Relaxed surfaces of TaW2TcMoO15 (P-1)

Miller indices refer to the conventional cell with roughly a = 5.2 Å, b = 5.2 Å, c = 21.1 Å, alpha = 93.1°, beta = 79.0°, gamma = 90.5°. A slab's termination, or an adsorbate's site, needn't be the most stable one. Unless it was free, the lattice is the bulk crystal's, which may come from another functional.

A (001) slab (2 Mo, 30 O, 2 Ta, 2 Tc and 4 W atoms), relaxed in r2SCAN with the first 24 atoms held:
40
Lattice="5.2256 0 0 0.0335 5.2249 0 0 0 35.4745" pbc="T T F"
Ta 2.849 2.55 11.791
O 4.308 3.746 12.094
W 0.19 0.036 12.154
O 1.662 4.176 12.242
O 2.752 2.182 13.782
O 5.215 0.434 13.886
O 1.113 3.665 15.426
W 2.552 2.58 15.513
O 3.693 4.095 15.574
Ta 5.118 0.066 15.877
O 1.565 1.093 16.052
O 4.088 1.582 16.21
O 2.394 3.165 17.707
O 0.135 4.64 17.774
Tc 1.573 4.234 18.775
O 2.534 0.324 19.018
O 1.38 3.339 20.218
O 5.191 0.465 20.254
Mo 4.599 0.63 21.839
O 3.473 2.047 21.758
O 3.308 4.589 21.892
O 0.894 1.802 22.43
W 2.016 3.228 22.542
O 0.702 4.462 22.579
O 1.948 4.696 7.61
O 0.352 2.577 8.26
Tc 1.322 3.798 8.874
O 2.649 3.116 9.868
O 0.403 4.806 9.933
O 3.868 1.029 11.465
O 1.167 1.538 11.644
O 4.251 0.736 24.074
O 2.47 3.184 24.21
W 4.629 0.686 25.755
O 0.74 4.646 25.937
O 0.595 2.043 26.026
O 3.407 4.569 26.434
O 3.266 1.86 26.521
Mo 2.086 3.285 26.56
O 1.719 3.355 28.182

A (10-1) slab (6 Mo, 90 O, 6 Ta, 6 Tc and 12 W atoms), relaxed in r2SCAN with the first 64 atoms held:
120
Lattice="5.2256 0 0 -1.3089 22.5474 0 0 0 31.6571" pbc="T T F"
O 0.037 6.298 12.226
O 3.709 9.375 12.239
O 3.65 15.075 12.304
O 1.747 17.008 12.601
O -0.832 17.722 12.553
O 3.927 3.835 12.662
O 2.74 6.351 12.738
W 3.157 13.537 12.931
Ta 4.024 1.865 13.134
O 1.262 19.654 13.109
Tc 1.068 21.335 13.342
O 2.506 22.415 13.308
Tc 2.715 9.686 13.539
O 1.277 8.606 13.573
Ta 1.068 6.608 13.747
O 2.521 11.367 13.771
W 0.626 17.484 13.95
O 2.352 2.122 14.143
O 1.164 4.639 14.219
O -0.611 13.299 14.328
O 2.036 14.013 14.28
O 0.133 15.946 14.577
O 0.073 21.646 14.642
O 5.054 2.175 14.655
O 3.536 9.143 14.949
O -0.667 18.63 14.931
O -0.391 6.815 14.963
O 1.939 17.95 15.093
W 1.365 3.217 15.284
O 2.643 20.573 15.273
O 2.254 6.855 15.417
Mo 0.515 13.948 15.591
Mo 3.234 19.191 16.066
O 2.804 3.737 16.241
W 3.693 7.375 16.373
O 1.107 12.566 16.384
O 1.81 15.189 16.565
O 1.522 1.449 16.708
O 0.224 3.776 16.694
O -0.81 14.51 16.727
O 0.004 8.417 17.002
O 3.676 11.493 17.015
O 3.617 17.194 17.08
O -0.866 19.84 17.329
O 3.894 5.953 17.439
O 1.714 19.126 17.377
O 2.706 8.47 17.514
W 3.124 15.655 17.707
Ta 3.99 3.984 17.91
O 1.228 21.772 17.886
Tc 2.344 0.906 18.119
O 3.782 1.986 18.084
O 1.243 10.725 18.35
Tc 2.681 11.804 18.315
Ta 1.034 8.726 18.524
O 2.488 13.485 18.548
W 0.592 19.602 18.726
O 2.319 4.24 18.919
O 1.131 6.757 18.995
O -0.644 15.417 19.105
O 2.002 16.131 19.056
O 1.349 1.217 19.418
O -0.205 4.294 19.431
O 0.099 18.064 19.353
O 0.233 4.105 7.335
O 0.478 15.796 7.63
O 3.282 8.353 7.774
O 2.641 5.636 8.101
O 0.169 6.646 8.307
Tc 3.707 6.967 8.579
Ta 0.966 4.623 8.799
W 0.521 15.516 9.297
O 1.43 2.791 9.363
O 1.215 0.052 9.534
O 1.57 13.934 9.493
O 0.425 11.365 9.64
O -0.777 14.101 9.824
O 1.862 16.492 10.044
O -0.789 16.715 10.029
O 4.746 4.8 10.071
O 3.458 7.215 10.255
W 1.474 1.404 10.526
Mo 0.386 12.805 10.501
O 2.22 4.874 10.677
O 2.86 18.916 10.725
Mo 3.185 17.367 11.241
O 3.086 1.5 11.313
W 3.683 5.256 11.585
O 1.789 12.959 11.823
O 0.298 1.765 11.881
O 4.38 12.429 11.882
O 0.213 21.906 11.995
O 3.536 11.233 19.662
O -0.466 8.827 19.776
O 1.96 20.18 19.834
O -0.631 20.71 19.775
W 1.375 5.336 20.073
O 1.972 9.092 20.344
Mo 0.564 15.773 20.416
O 0.889 14.223 20.932
O 2.839 5.718 20.98
W 3.584 9.188 21.131
Mo 3.363 20.334 21.156
O 1.6 3.377 21.402
O 0.313 5.792 21.586
O -0.687 16.425 21.628
O 1.888 16.647 21.613
O -0.699 19.038 21.834
O 3.325 21.774 22.017
O 3.843 10.54 22.123
O 2.179 19.205 22.164
O 3.628 7.801 22.294
W 3.228 17.623 22.36
Ta 4.092 5.969 22.858
Tc 1.351 3.625 23.078
O 4.889 3.946 23.35
O 2.418 4.956 23.556
O 1.776 2.239 23.883
O 3.271 17.343 24.028
O 4.825 6.487 24.322

A (01-2) slab (6 Mo, 90 O, 6 Ta, 6 Tc and 12 W atoms), relaxed in r2SCAN:
120
Lattice="5.225 0 0 1.3671 22.5714 0 0 0 31.0113" pbc="T T F"
O 5.203 20.207 7.314
O 4.965 7.026 7.363
O 3.658 4.255 8.301
O 1.341 2.929 8.847
Mo 4.887 7.398 8.995
O 2.82 10.425 9.005
W 4.948 20.361 8.979
O 4.141 22.026 9.235
O 5.219 9.168 9.283
O 4.791 12.24 9.28
O 5.02 15.134 9.395
Tc 2.793 3.461 9.487
O 3.468 19.391 9.514
O 3.292 6.951 9.641
O 6.036 18.919 9.781
O 0.846 6.415 9.923
W 4.247 10.746 9.888
O 6.358 21.39 9.857
O 3.742 2.046 10.089
O 2.815 16.755 10.111
Tc 3.835 15.343 10.55
Ta 3.974 0.193 10.689
O 2.903 13.961 10.669
O 2.479 4.551 10.778
Ta 2.304 18.548 10.827
O 0.825 10.904 11.322
W 2.186 6.737 11.397
O 2.019 8.458 11.522
O 3.506 10.808 11.623
O 0.246 0.391 11.888
O 4.154 22.183 11.941
O 2.167 20.212 11.961
O 4.56 15.702 12.085
O 3.965 18.303 12.087
O 1.292 17.618 12.211
O 3.713 6.411 12.31
O 4.732 3.87 12.512
O 1.039 6.148 12.614
Mo 1.917 10.48 12.586
W 2.48 21.646 12.988
W 5.027 17.509 13.32
O 5.771 9.455 13.539
Mo 4.679 5.169 13.572
O 1.986 11.835 13.651
O 3.104 9.233 13.8
O 1.792 0.848 14.094
O 6.287 21.528 14.098
O 3.642 20.874 14.168
O 6.035 16.18 14.336
O 3.506 16.865 14.281
O 5.42 18.897 14.399
O 4.256 1.945 14.482
O 3.19 4.855 14.543
O 4.698 7.186 14.697
O 2.895 14.12 14.736
O 0.673 4.724 14.848
W 4.556 8.91 14.781
O 4.307 11.367 14.826
Tc 2.915 1.382 15.294
Ta 2.321 15.924 15.427
Tc 3.265 12.532 15.518
Ta 5.118 20.546 15.504
O 2.091 2.651 16.08
O 0.84 9.277 16.145
W 2.042 5.073 16.22
O 4.611 22.414 16.154
O 2.037 6.802 16.306
O 1.954 11.873 16.305
O 3.564 9.129 16.445
O 2.024 17.606 16.522
O 1.403 20.313 16.587
O 3.805 15.643 16.746
O 3.928 19.665 16.653
O 4.274 13.131 16.798
O 1.149 14.977 16.792
O 3.57 4.718 17.16
O 4.386 2.145 17.28
Mo 2.022 8.854 17.415
O 0.883 4.565 17.481
W 2.4 18.971 17.624
W 4.95 14.818 17.919
Mo 4.519 3.47 18.342
O 0.694 7.759 18.374
O 2.005 10.182 18.445
O 6.144 18.853 18.726
O 3.258 7.754 18.755
O 3.484 18.161 18.818
O 5.891 13.482 18.922
O 2.865 20.751 18.885
O 3.3 14.329 18.989
O 5.289 16.248 18.951
O 3.174 3.328 19.445
O 0.624 2.833 19.491
O 4.717 5.558 19.537
W 4.728 7.28 19.642
O 4.854 22.365 19.983
O 4.987 9.624 20.149
Ta 5.137 17.871 20.101
Ta 2.12 13.579 20.2
O 3.504 11.968 20.315
Tc 3.755 21.151 20.319
O 4.602 19.655 20.845
O 1.053 7.314 20.992
O 1.114 14.99 20.981
W 1.596 3.264 21.058
Tc 4.774 11.047 21.06
O 1.403 17.469 21.126
O 1.03 11.98 21.159
O 3.838 7.52 21.432
O 3.971 16.979 21.377
O 2.704 21.657 21.51
O 2.584 4.876 21.586
O 2.241 1.852 21.746
O 3.266 14.317 21.72
W 2.494 16.003 21.912
O 0.253 3.658 22.043
Mo 2.363 6.63 21.974
O 4.312 10.624 22.601
O 2.093 6.916 23.603
O 2.206 16.181 23.568

A (01-2) slab (10 Mo, 150 O, 10 Ta, 10 Tc and 20 W atoms), relaxed in r2SCAN:
200
Lattice="5.225 0 0 1.3671 22.5714 0 0 0 40.5546" pbc="T T F"
O 5.232 20.049 7.192
O 5.009 7.23 7.554
O 3.638 4.402 8.349
O 1.305 3.086 8.84
W 5.004 20.276 8.853
O 4.188 21.955 9.04
Mo 4.87 7.494 9.202
O 2.812 10.474 9.37
Tc 2.778 3.541 9.493
O 5.104 15.028 9.494
O 3.548 19.32 9.468
O 5.189 9.23 9.624
O 4.81 12.268 9.601
O 6.109 18.85 9.686
O 6.409 21.339 9.666
O 3.246 7.014 9.761
O 3.709 2.048 9.943
O 0.814 6.475 10.116
O 2.934 16.709 10.089
W 4.233 10.81 10.263
Ta 4.011 0.181 10.455
Tc 3.897 15.294 10.612
O 2.909 13.954 10.731
O 2.5 4.554 10.849
Ta 2.345 18.499 10.767
W 2.2 6.803 11.538
O 0.32 0.386 11.62
O 2.053 8.509 11.741
O 0.754 10.905 11.682
O 4.225 22.19 11.737
O 2.214 20.196 11.815
O 3.44 10.978 11.973
O 1.341 17.548 12.137
O 4.001 18.258 12.095
O 4.591 15.661 12.17
O 3.757 6.45 12.394
O 4.775 3.916 12.485
O 1.08 6.176 12.772
W 2.53 21.683 12.773
Mo 1.886 10.549 12.949
W 5.087 17.474 13.291
Mo 4.707 5.161 13.606
O 1.797 0.909 13.846
O 5.738 9.437 13.863
O 6.333 21.61 13.865
O 1.856 11.868 14.026
O 3.707 20.923 13.961
O 3.074 9.297 14.084
O 4.288 1.964 14.246
O 5.546 18.932 14.268
O 1.014 16.23 14.39
O 3.697 16.873 14.4
O 3.185 4.818 14.539
O 0.66 4.646 14.888
O 4.629 7.136 14.868
Tc 2.943 1.398 15.046
W 4.514 8.849 15.058
O 3.031 14.168 15.079
O 4.319 11.44 15.261
Ta 5.187 20.589 15.275
Ta 2.408 16.021 15.58
O 4.644 22.47 15.926
O 2.174 2.62 15.95
Tc 3.451 12.686 16.018
W 2.078 4.971 16.226
O 1.982 6.697 16.347
O 1.523 20.504 16.337
O 0.71 9.189 16.464
O 2.084 17.78 16.536
O 4.028 19.786 16.468
O 3.42 8.991 16.699
O 2.155 12.065 16.865
O 4.006 15.926 16.945
O 4.653 2.083 17.039
O 1.341 15.208 17.026
O 3.593 4.584 17.163
O 4.544 13.342 17.184
O 0.928 4.413 17.493
W 2.436 19.251 17.498
Mo 1.914 8.584 17.664
Mo 4.638 3.272 18.244
W 5.109 15.242 18.192
O 0.471 7.471 18.488
O 3.027 21.201 18.517
O 6.224 19.3 18.62
O 3.03 7.279 18.745
O 3.573 18.594 18.744
O 5.507 22.338 18.809
O 1.954 9.785 18.866
O 5.515 16.724 19.13
O 3.166 2.825 19.21
O 0.932 14.02 19.33
O 3.623 14.725 19.276
O 0.631 2.65 19.455
O 4.605 5.155 19.56
W 4.498 6.873 19.714
Tc 4.18 21.784 19.652
O 3.013 12.041 19.931
O 4.331 9.303 20.062
Ta 5.131 18.432 20.1
O 2.085 0.498 20.502
Ta 2.403 13.89 20.473
O 4.57 20.329 20.608
Tc 3.428 10.537 20.827
W 1.997 2.903 20.852
O 1.934 4.63 21.011
O 0.713 7.145 21.1
O 1.386 18.33 21.23
O 3.914 17.646 21.287
O 3.406 6.925 21.359
O 2.027 15.63 21.431
O 2.126 9.908 21.656
O 3.481 2.471 21.828
O 3.973 13.774 21.801
O 5.932 22.541 21.774
O 1.312 13.059 21.927
O 4.494 11.186 22.011
O 0.819 2.326 22.077
Mo 1.895 6.49 22.295
W 2.406 17.099 22.388
Mo 4.54 1.204 22.926
O 0.455 5.395 23.106
W 5.086 13.094 23.063
O 3.012 5.184 23.386
O 3.009 19.014 23.385
O 1.947 7.687 23.513
O 3.543 16.421 23.606
O 6.2 17.128 23.551
O 5.449 20.211 23.706
O 3.093 0.785 23.933
O 5.456 14.559 24.031
O 0.572 0.656 24.15
O 3.501 12.587 24.078
O 4.585 3.11 24.233
O 0.784 11.823 24.17
W 4.488 4.831 24.361
Tc 4.123 19.645 24.543
O 4.286 7.177 24.604
O 2.96 9.9 24.565
Ta 5.101 16.29 25.012
Ta 2.343 11.72 25.255
O 3.313 20.94 25.287
Tc 3.28 8.339 25.365
O 4.504 18.162 25.493
W 1.892 0.918 25.567
O 0.754 5.138 25.721
O 1.893 2.629 25.796
O 3.465 4.961 26.028
O 1.937 7.718 26.128
O 3.816 15.455 26.165
O 1.278 16.092 26.195
O 1.964 13.392 26.265
O 3.4 0.472 26.516
O 1.151 10.723 26.611
O 3.787 11.413 26.575
O 5.608 20.474 26.608
O 4.302 8.888 26.655
O 0.721 0.303 26.777
Mo 1.934 4.678 26.998
W 2.412 14.817 27.28
W 4.97 10.597 27.739
Mo 5.734 21.801 27.66
O 0.583 3.584 27.913
O 1.926 5.973 28.065
O 3.153 3.553 28.291
O 3.516 14.016 28.442
O 0.948 14.727 28.435
O 2.919 16.609 28.429
O 5.311 12.074 28.71
O 0.662 9.295 28.78
O 3.3 10.126 28.819
O 1.841 21.177 28.817
O 4.393 21.647 28.787
O 4.594 1.313 28.905
W 4.625 3.015 29.147
O 4.825 18.218 29.679
O 4.984 5.448 29.838
Ta 5.163 13.728 29.788
Tc 3.721 16.991 29.929
Ta 2.135 9.402 30.05
O 3.499 7.782 30.166
W 2.85 21.616 30.36
O 0.946 2.949 30.484
O 4.555 15.512 30.499
Tc 4.79 6.819 30.825
O 1.122 10.844 30.787
O 3.734 3.227 30.931
O 1.396 13.342 30.85
O 2.597 0.558 30.965
O 1.035 7.771 30.957
O 3.959 12.856 31.053
O 2.597 17.459 31.067
O 3.35 20.181 31.116
O 1.541 22.185 31.315
Mo 2.283 2.27 31.441
O 3.279 10.193 31.534
W 2.507 11.89 31.66
O 4.362 6.307 32.35
O 2.013 2.469 33.083
O 2.247 12.136 33.313

A (1-11) slab (6 Mo, 90 O, 6 Ta, 6 Tc and 12 W atoms), relaxed in r2SCAN:
120
Lattice="7.366 0 0 -1.8033 20.6111 0 0 0 26.2618" pbc="T T F"
O 0.231 5.06 7.117
O 4.436 12.148 7.281
O 0.81 12.694 7.406
O 3.803 18.243 7.443
O 1.711 1.703 7.652
O 4.671 6.831 8.509
Tc 0.163 4.798 8.762
O 3.636 20.57 8.895
W 4.496 11.994 8.962
O 5.052 14.18 9.008
O -0.231 16.675 9.013
O -1.511 18.985 8.976
O 3.844 2.285 9.102
O 6.137 3.75 9.141
O 2.422 8.095 9.063
O 6.362 8.674 9.075
O 1.092 10.457 9.061
Mo 0.821 12.609 9.073
W 3.996 18.717 9.062
O 1.523 3.87 9.237
O 4.164 10.183 9.155
O 6.315 11.914 9.247
W 2.067 1.653 9.327
Mo 4.376 8.237 9.387
O 2.698 12.631 9.355
O 2.12 18.246 9.416
Ta 5.639 1.732 9.526
W 0.761 8.815 9.542
O 4.602 16.743 9.53
O 0.222 6.311 9.573
O 0.214 14.199 9.561
Ta 0.279 18.521 9.586
O 0.585 20.47 9.578
O 0.142 1.601 9.676
Tc 5.87 15.535 9.71
O 3.23 5.267 11.037
O 4.502 7.914 11.087
O 4.595 12.52 11.192
O 4.065 18.772 11.194
O 5.232 1.487 11.287
O 2.128 2.168 11.297
O 0.802 8.809 11.265
O 0.861 11.936 11.277
O -0.095 18.219 11.336
O 5.987 15.371 11.36
O 4.908 3.831 12.642
Tc 3.582 4.929 12.629
O 4.954 10.299 12.793
O 1.441 14.232 12.831
O 3.238 16.601 12.797
O 1.87 19.006 12.843
O 1.451 0.022 12.857
O -0.171 2.369 12.865
O 1.354 6.478 12.872
Mo 4.638 12.523 12.927
O 6.413 7.961 13.025
W 0.933 11.937 13.012
W 5.482 1.635 13.147
O 2.775 8.669 13.053
Ta 3.848 18.526 13.067
W 0.079 18.947 13.114
Ta 1.713 2.056 13.195
O 2.786 11.913 13.209
O -0.852 12.621 13.237
Mo 0.923 8.058 13.334
W 4.628 8.644 13.25
O 3.691 1.575 13.419
O 4.12 6.349 13.431
O 4.207 14.103 13.39
O 5.732 18.213 13.397
O 4.11 20.559 13.404
O 2.323 3.981 13.465
O 0.607 10.282 13.469
Tc 1.979 15.652 13.632
O 0.652 16.75 13.62
O 5.656 2.362 14.925
O -0.426 5.21 14.902
O 4.7 8.646 14.985
O 4.759 11.773 14.997
O 3.433 18.414 14.965
O 0.328 19.095 14.974
O 1.496 1.809 15.068
O 0.966 8.061 15.069
O 1.059 12.667 15.175
O 2.331 15.314 15.225
Tc -0.309 5.046 16.551
O 5.419 18.981 16.586
O 4.975 0.112 16.684
Ta 5.282 2.06 16.676
O 0.959 3.839 16.732
O 5.347 6.383 16.701
W 4.8 11.767 16.72
O 5.339 14.271 16.689
Ta -0.078 18.85 16.736
O 3.441 2.336 16.846
O 2.863 7.951 16.907
Mo 1.185 12.344 16.875
W 3.494 18.929 16.935
O -0.754 8.668 17.015
O 4.038 16.712 17.025
O 1.397 10.398 17.107
O -0.576 16.832 17.121
W 1.564 1.865 17.199
O 5.792 3.907 17.249
Mo 4.739 7.973 17.189
O 4.469 10.124 17.201
O -0.801 11.908 17.186
O 3.139 12.486 17.199
O 1.717 18.297 17.16
O 7.072 1.596 17.286
O 0.509 6.401 17.254
W 1.065 8.588 17.3
O 1.924 0.012 17.367
Tc 5.398 15.783 17.5
O 0.89 13.75 17.752
O 3.85 18.878 18.61
O 1.758 2.338 18.819
O 4.751 7.887 18.856
O 1.125 8.433 18.98
O 5.33 15.522 19.145

A (11-1) slab (6 Mo, 90 O, 6 Ta, 6 Tc and 12 W atoms), relaxed in r2SCAN with the first 46 atoms held:
120
Lattice="7.4133 0 0 0.0418 21.3485 0 0 0 27.0396" pbc="T T F"
O 7.296 13.929 11.104
O 7.039 2.493 11.315
O 3.853 13.131 11.302
O 0.182 5.023 11.935
O 3.487 15.732 12.016
O 3.603 10.136 12.182
O 0.417 20.775 12.169
O 0.16 9.339 12.38
O 3.482 20.045 12.478
O 1.759 3.03 12.737
Ta 3.637 3.37 12.832
O 3.326 5.361 12.926
O 1.885 13.708 12.867
Mo 3.79 14.341 12.945
W 7.295 3.043 13.014
O 5.622 14.299 12.993
O 0.457 16.039 13.013
W 0.084 13.658 13.109
Tc 7.103 17.562 13.118
O 3.964 1.398 13.165
O 5.546 3.656 13.221
O 7.184 11.955 13.172
O 5.471 17.388 13.404
O 5.692 6.84 13.635
O 5.617 20.571 13.818
O 7.157 1.481 13.875
Tc 4.06 6.666 13.922
W 3.665 10.57 13.93
O 3.979 12.273 13.868
O 3.292 8.189 14.027
O 5.541 9.928 14.047
W 3.868 21.185 14.025
Mo 7.373 9.887 14.095
O 0.424 18.867 14.114
O 1.864 10.52 14.173
Ta 0.113 20.857 14.207
O 1.991 21.197 14.302
O 0.268 4.182 14.562
O 3.59 14.888 14.66
O 3.333 3.453 14.871
O 0.147 14.091 14.857
O 0.263 8.495 15.024
O 3.568 19.204 15.104
O 4.082 0.386 15.724
O 7.31 11.096 15.738
O 3.867 10.299 15.935
O 7.199 2.096 7.218
O 3.647 16.953 7.591
O 0.383 14.147 8.249
O 3.451 13.985 8.33
Ta 7.082 2.277 8.913
O 5.137 2.124 9.03
O 1.946 2.281 8.96
O 3.759 10.95 8.958
O 3.782 21.243 9.014
O 7.272 4.24 9.145
O 7.421 11.109 9.224
Tc 3.608 16.621 9.232
O 7.122 8.448 9.257
O 5.661 12.806 9.304
W 3.861 12.814 9.506
Mo 0.192 13.097 9.528
O 7.393 0.392 9.563
W 3.427 1.653 9.682
O 3.939 8.134 9.693
O 4.963 15.718 9.693
O 2.116 15.975 9.669
O 1.88 12.558 9.861
O 1.275 6.553 9.973
O 1.591 19.589 10.021
O 3.773 18.239 10.093
Tc 7.375 5.579 10.329
O 5.935 6.431 10.336
Mo 3.694 9.672 10.287
W 7.334 9.714 10.348
O 1.87 9.641 10.448
O 5.587 20.034 10.551
Ta 3.526 20.058 10.579
W 7.398 20.275 10.561
O 5.554 10.016 10.797
O 3.793 3.062 10.996
O 2.806 0.651 11.055
O 7.255 18.233 11.539
O 3.908 5.995 15.5
O 0.902 2.228 15.984
O 7.37 21.166 16.044
O 5.609 14.212 16.243
W 3.765 3.953 16.479
Ta 0.224 4.169 16.461
O 5.576 4.193 16.489
O 1.879 14.587 16.591
W 3.829 14.513 16.691
O 5.228 17.796 16.704
Tc 3.788 18.649 16.71
Mo 0.056 14.556 16.753
O 7.39 5.989 16.946
O 2.159 4.638 17.019
O 2.475 17.675 17.067
O 1.87 11.67 17.179
O 6.2 8.509 17.346
O 7.224 16.093 17.346
W 0.281 1.226 17.357
O 1.634 8.252 17.37
O 3.728 2.487 17.476
Mo 3.558 11.131 17.511
W 7.302 11.413 17.533
O 5.502 11.421 17.736
Tc 0.142 7.606 17.807
O 3.742 13.119 17.815
O 4.041 15.779 17.782
O 3.891 19.987 17.894
O 5.984 0.755 18.01
O 7.381 2.984 18.025
O 1.762 0.598 18.08
Ta 4.039 0.602 18.127
O 7.404 13.277 18.082
O 0.299 10.243 18.71
O 3.367 10.08 18.791
O 0.103 7.275 19.449
O 3.923 0.783 19.821
